Relaxed structures from a DFT study of these cases:
- solid Er(C11H20NO2)3 (C11H20NO2 has SMILES COCCN=C(C)C=C([O-])C(C)(C)C); molecular crystal, 2 formula units per primitive cell
- gaseous Er(C11H20NO2)3 (C11H20NO2 has SMILES COCCN=C(C)C=C([O-])C(C)(C)C); 2 formula units per primitive cell

They can include metastable forms, forms that only their symmetry keeps from distorting, and reference structures, such as a clean host or a free molecule. Many lattices were held, and may come from another functional.

The crystal (Er(C11H20NO2)3), relaxed in rev-vdW-DF2 with the lattice free:
{"group": "P-1", "cell": {"a": 10.0, "b": 10.854, "c": 18.085, "alpha": 103.4, "beta": 96.37, "gamma": 107.28}, "sites": [["C", "2i", 0.0058, 0.8161, 0.6879], ["C", "2i", 0.0088, 0.7704, 0.0418], ["C", "2i", 0.0147, 0.1976, 0.8181], ["C", "2i", 0.019, 0.8821, 0.6224], ["C", "2i", 0.0205, 0.3003, 0.8945], ["C", "2i", 0.0697, 0.7908, 0.4084], ["C", "2i", 0.0897, 0.6318, 0.1231], ["C", "2i", 0.0908, 0.458, 0.6994], ["C", "2i", 0.131, 0.8664, 0.748], ["C", "2i", 0.1405, 0.6948, 0.3687], ["C", "2i", 0.1485, 0.8249, 0.8144], ["C", "2i", 0.1642, 0.553, 0.6548], ["C", "2i", 0.1674, 0.1204, 0.1466], ["C", "2i", 0.1703, 0.4068, 0.9204], ["C", "2i", 0.1904, 0.576, 0.5302], ["C", "2i", 0.2281, 0.6779, 0.1095], ["C", "2i", 0.2339, 0.3167, 0.3749], ["C", "2i", 0.2652, 0.9997, 0.939], ["C", "2i", 0.2873, 0.889, 0.8759], ["C", "2i", 0.2932, 0.7408, 0.3909], ["C", "2i", 0.3124, 0.7805, 0.9118], ["C", "2i", 0.3331, 0.6145, 0.1165], ["C", "2i", 0.34, 0.2466, 0.3508], ["C", "2i", 0.346, 0.2931, 0.1167], ["C", "2i", 0.368, 0.0333, 0.312], ["C", "2i", 0.3844, 0.2326, 0.6783], ["C", "2i", 0.3854, 0.6764, 0.3625], ["C", "2i", 0.4016, 0.3701, 0.5831], ["C", "2i", 0.4032, 0.1341, 0.5419], ["C", "2i", 0.4178, 0.9486, 0.8423], ["C", "2i", 0.4223, 0.4433, 0.1435], ["C", "2i", 0.452, 0.2632, 0.609], ["C", "2i", 0.467, 0.6715, 0.0863], ["Er", "2i", 0.1482, 0.4343, 0.2246], ["H", "2i", 0.0046, 0.6991, 0.9864], ["H", "2i", 0.0073, 0.8071, 0.567], ["H", "2i", 0.017, 0.261, 0.5658], ["H", "2i", 0.0235, 0.8333, 0.3662], ["H", "2i", 0.0392, 0.2486, 0.7728], ["H", "2i", 0.0646, 0.0725, 0.3848], ["H", "2i", 0.0728, 0.1822, 0.9677], ["H", "2i", 0.0918, 0.8798, 0.2031], ["H", "2i", 0.0934, 0.1464, 0.8263], ["H", "2i", 0.0973, 0.089, 0.0891], ["H", "2i", 0.1035, 0.1031, 0.1909], ["H", "2i", 0.1133, 0.8507, 0.0575], ["H", "2i", 0.1241, 0.9598, 0.6332], ["H", "2i", 0.1277, 0.3702, 0.6893], ["H", "2i", 0.1287, 0.5119, 0.7617], ["H", "2i", 0.1329, 0.6441, 0.6668], ["H", "2i", 0.1465, 0.5242, 0.4686], ["H", "2i", 0.148, 0.8751, 0.4536], ["H", "2i", 0.1639, 0.6698, 0.545], ["H", "2i", 0.1687, 0.9586, 0.9616], ["H", "2i", 0.1753, 0.4861, 0.9723], ["H", "2i", 0.2002, 0.4544, 0.8744], ["H", "2i", 0.2038, 0.2956, 0.4287], ["H", "2i", 0.2205, 0.9446, 0.7394], ["H", "2i", 0.2214, 0.7345, 0.9366], ["H", "2i", 0.2425, 0.0633, 0.1451], ["H", "2i", 0.2488, 0.3586, 0.9346], ["H", "2i", 0.2534, 0.0822, 0.9158], ["H", "2i", 0.256, 0.7624, 0.0847], ["H", "2i", 0.2669, 0.1949, 0.6614], ["H", "2i", 0.2819, 0.5853, 0.6751], ["H", "2i", 0.2845, 0.3349, 0.5658], ["H", "2i", 0.2862, 0.2619, 0.0563], ["H", "2i", 0.2862, 0.1008, 0.5232], ["H", "2i", 0.2914, 0.4253, 0.3888], ["H", "2i", 0.3083, 0.6027, 0.5413], ["H", "2i", 0.3183, 0.928, 0.3113], ["H", "2i", 0.3275, 0.6992, 0.8676], ["H", "2i", 0.34, 0.8372, 0.4348], ["H", "2i", 0.3574, 0.0419, 0.9878], ["H", "2i", 0.3699, 0.2646, 0.296], ["H", "2i", 0.3798, 0.0384, 0.2526], ["H", "2i", 0.4093, 0.8252, 0.9576], ["H", "2i", 0.4108, 0.0326, 0.8194], ["H", "2i", 0.4162, 0.3237, 0.7274], ["H", "2i", 0.4183, 0.1555, 0.6979], ["H", "2i", 0.4212, 0.237, 0.1203], ["H", "2i", 0.4303, 0.0519, 0.5591], ["H", "2i", 0.4309, 0.8711, 0.7949], ["H", "2i", 0.4347, 0.4638, 0.6306], ["H", "2i", 0.4356, 0.3053, 0.8705], ["H", "2i", 0.4388, 0.2888, 0.3963], ["H", "2i", 0.448, 0.3935, 0.5333], ["H", "2i", 0.4506, 0.1496, 0.4912], ["H", "2i", 0.4674, 0.7635, 0.0709], ["H", "2i", 0.4731, 0.5992, 0.0337], ["H", "2i", 0.4761, 0.0738, 0.3493], ["H", "2i", 0.4847, 0.0123, 0.1123], ["H", "2i", 0.4848, 0.4695, 0.203], ["H", "2i", 0.4991, 0.4693, 0.1055], ["N", "2i", 0.0652, 0.5798, 0.3171], ["N", "2i", 0.1106, 0.2819, 0.3125], ["N", "2i", 0.3153, 0.5098, 0.1445], ["O", "2i", 0.046, 0.5327, 0.1523], ["O", "2i", 0.0498, 0.7329, 0.8306], ["O", "2i", 0.1275, 0.4879, 0.5737], ["O", "2i", 0.2466, 0.2616, 0.167], ["O", "2i", 0.2787, 0.1056, 0.3411], ["O", "2i", 0.3427, 0.5616, 0.3098]]}

A free molecule (33 C, 1 Er, 60 H, 3 N and 6 O atoms), relaxed in rev-vdW-DF2:
103
pbc="F F F"
H 3.786 -1.195 2.225
H -3.549 2.781 1.503
H 1.966 -1.294 -4.518
H 1.037 3.881 4.625
H -0.492 3.608 3.719
H 0.537 5.027 3.332
H -2.92 -3.729 4.063
H -3.234 -3.519 2.307
H -4.419 -2.902 3.515
H 4.342 1.741 1.039
H 4.487 0.783 2.527
H 3.389 2.194 2.471
H -3.535 2.21 3.544
H -1.935 1.828 4.216
H -3.118 0.527 3.981
H 1.058 -4.27 -3.212
H 1.42 -3.348 -4.69
H -0.262 -3.733 -4.271
H -4.211 -2.017 0.349
H -3.991 -0.698 -0.863
H -3.459 -0.46 0.842
H 4.646 -3.158 1.842
H 4.025 -4.71 2.446
H 3.681 -3.212 3.345
H 1.822 -3.965 -0.507
H 3.002 -5.129 0.17
H 3.546 -3.527 -0.408
H 0.429 -4.171 1.654
H 1.205 -3.889 3.235
H 1.635 -5.333 2.279
H -1.277 3.27 -2.291
H -1.506 4.519 -1.034
H -2.424 4.617 -2.562
H -3.131 1.584 -2.779
H -4.249 2.95 -3.074
H -4.685 1.683 -1.898
H -3.717 4.643 0.245
H -5.014 3.459 -0.088
H -4.599 4.695 -1.299
H 1.141 2.882 -2.937
H 0.722 2.383 -4.595
H 2.18 3.374 -4.308
H 3.645 0.003 -5.009
H 2.182 0.641 -5.812
H 3.573 1.707 -5.502
H 4.201 0.671 -2.629
H 3.19 1.862 -1.769
H 4.204 2.381 -3.148
H 0.667 4.211 1.04
H -0.312 2.777 1.481
H -1.195 -2.366 2.073
H -0.818 -2.445 3.825
H 1.101 2.451 -0.525
H 2.569 2.793 0.402
H -0.877 0.033 3.968
H 0.344 -0.565 2.834
H -0.437 -3.567 -0.606
H -0.936 -4.016 -2.258
H -2.8 -2.364 -2.159
H -2.905 -3.581 -0.834
O 1.303 3.174 2.733
O -2.734 -1.772 3.342
O 0.907 -1.877 0.738
O -1.645 1.289 -0.758
O 0.93 0.576 -1.99
C 2.859 -0.959 1.707
C -2.807 2.073 1.14
C 1.415 -1.073 -3.608
C 2.656 0.435 1.431
C -2.214 1.229 2.14
C 0.632 -2.139 -3.08
C 2.056 -2.022 1.325
C -2.506 2.091 -0.214
C 1.525 0.207 -3.074
N 1.612 0.91 0.78
N -1.284 0.331 1.875
N -0.118 -2.03 -1.996
O -2.248 -1.687 -0.27
C 0.553 3.964 3.643
C -3.351 -3.047 3.304
C 3.78 1.341 1.901
C -2.733 1.462 3.549
C 0.716 -3.443 -3.855
C -3.561 -1.184 0.03
C 3.788 -3.639 2.335
C 2.73 -4.062 0.105
C 1.371 -4.265 2.212
C -2.018 3.923 -1.808
C -3.846 2.272 -2.304
C -4.178 4.019 -0.537
C 1.559 2.559 -3.9
C 2.979 0.876 -5.09
C 3.572 1.567 -2.756
C 0.719 3.171 1.429
C -1.337 -1.853 3.043
C 1.564 2.344 0.472
C -0.742 -0.453 2.988
C -0.888 -3.18 -1.541
C -2.305 -2.745 -1.244
C 2.501 -3.483 1.518
C -3.156 3.084 -1.191
C 2.407 1.285 -3.728
Er -0.188 -0.275 -0.302

A free molecule (33 C, 1 Er, 60 H, 3 N and 6 O atoms), relaxed in rev-vdW-DF2:
103
pbc="F F F"
H 3.737 -1.317 2.463
H -3.426 2.833 1.435
H 1.463 -1.114 -4.805
H 0.837 3.974 4.462
H -0.563 3.852 3.338
H 0.684 5.117 3.082
H -4.3 -2.697 3.808
H -2.791 -3.513 4.347
H -3.168 -3.398 2.595
H 4.496 1.568 1.321
H 4.441 0.649 2.839
H 3.411 2.096 2.628
H -3.344 2.396 3.507
H -1.745 1.991 4.171
H -2.97 0.719 4.003
H 0.733 -4.15 -3.643
H 0.726 -3.093 -5.073
H -0.804 -3.532 -4.282
H -4.095 -2.04 0.543
H -3.932 -0.746 -0.704
H -3.337 -0.467 0.973
H 1.033 -3.969 3.278
H 1.489 -5.41 2.331
H 0.357 -4.209 1.645
H 4.575 -3.302 2.142
H 3.874 -4.839 2.692
H 3.499 -3.336 3.569
H 3.64 -3.642 -0.183
H 1.919 -4.039 -0.417
H 3.015 -5.23 0.346
H -1.252 3.16 -2.417
H -1.493 4.465 -1.222
H -2.436 4.464 -2.738
H -3.072 1.406 -2.788
H -4.226 2.729 -3.134
H -4.613 1.514 -1.887
H -3.685 4.604 0.083
H -4.954 3.369 -0.161
H -4.596 4.548 -1.444
H 1.208 2.916 -2.802
H 0.554 2.556 -4.42
H 2.09 3.454 -4.261
H 1.742 0.858 -5.932
H 3.233 1.808 -5.731
H 3.244 0.067 -5.372
H 4.156 0.544 -3.052
H 3.336 1.711 -1.983
H 4.185 2.286 -3.449
H 0.944 4.178 0.862
H -0.165 2.813 1.203
H -1.125 -2.281 2.217
H -0.687 -2.285 3.957
H 1.468 2.338 -0.585
H 2.829 2.663 0.498
H -0.708 0.201 3.982
H 0.474 -0.48 2.858
H -0.315 -3.529 -0.57
H -0.891 -4.035 -2.178
H -2.81 -2.442 -1.993
H -2.793 -3.634 -0.642
O 1.291 3.161 2.65
O -2.608 -1.602 3.511
O 0.957 -1.927 0.773
O -1.553 1.243 -0.784
O 1.052 0.529 -1.96
C 2.861 -1.061 1.873
C -2.686 2.112 1.094
C 1.106 -0.96 -3.79
C 2.725 0.335 1.563
C -2.073 1.321 2.124
C 0.382 -2.044 -3.214
C 2.059 -2.104 1.437
C -2.417 2.058 -0.266
C 1.419 0.241 -3.163
N 1.757 0.833 0.818
N -1.156 0.402 1.886
N -0.133 -2.014 -1.997
O -2.16 -1.709 -0.157
C 0.519 4.073 3.416
C -3.242 -2.869 3.567
C 3.828 1.214 2.125
C -2.564 1.625 3.53
C 0.25 -3.271 -4.101
C -3.464 -1.209 0.182
C 1.258 -4.335 2.263
C 3.671 -3.763 2.568
C 2.775 -4.157 0.264
C -2.001 3.819 -1.957
C -3.795 2.101 -2.337
C -4.143 3.926 -0.655
C 1.482 2.642 -3.83
C 2.638 0.984 -5.305
C 3.566 1.475 -3.031
C 0.886 3.149 1.279
C -1.224 -1.72 3.165
C 1.805 2.255 0.463
C -0.606 -0.337 3.025
C -0.835 -3.183 -1.482
C -2.247 -2.789 -1.105
C 2.452 -3.576 1.657
C -3.107 2.985 -1.279
C 2.271 1.319 -3.855
Er -0.086 -0.295 -0.272
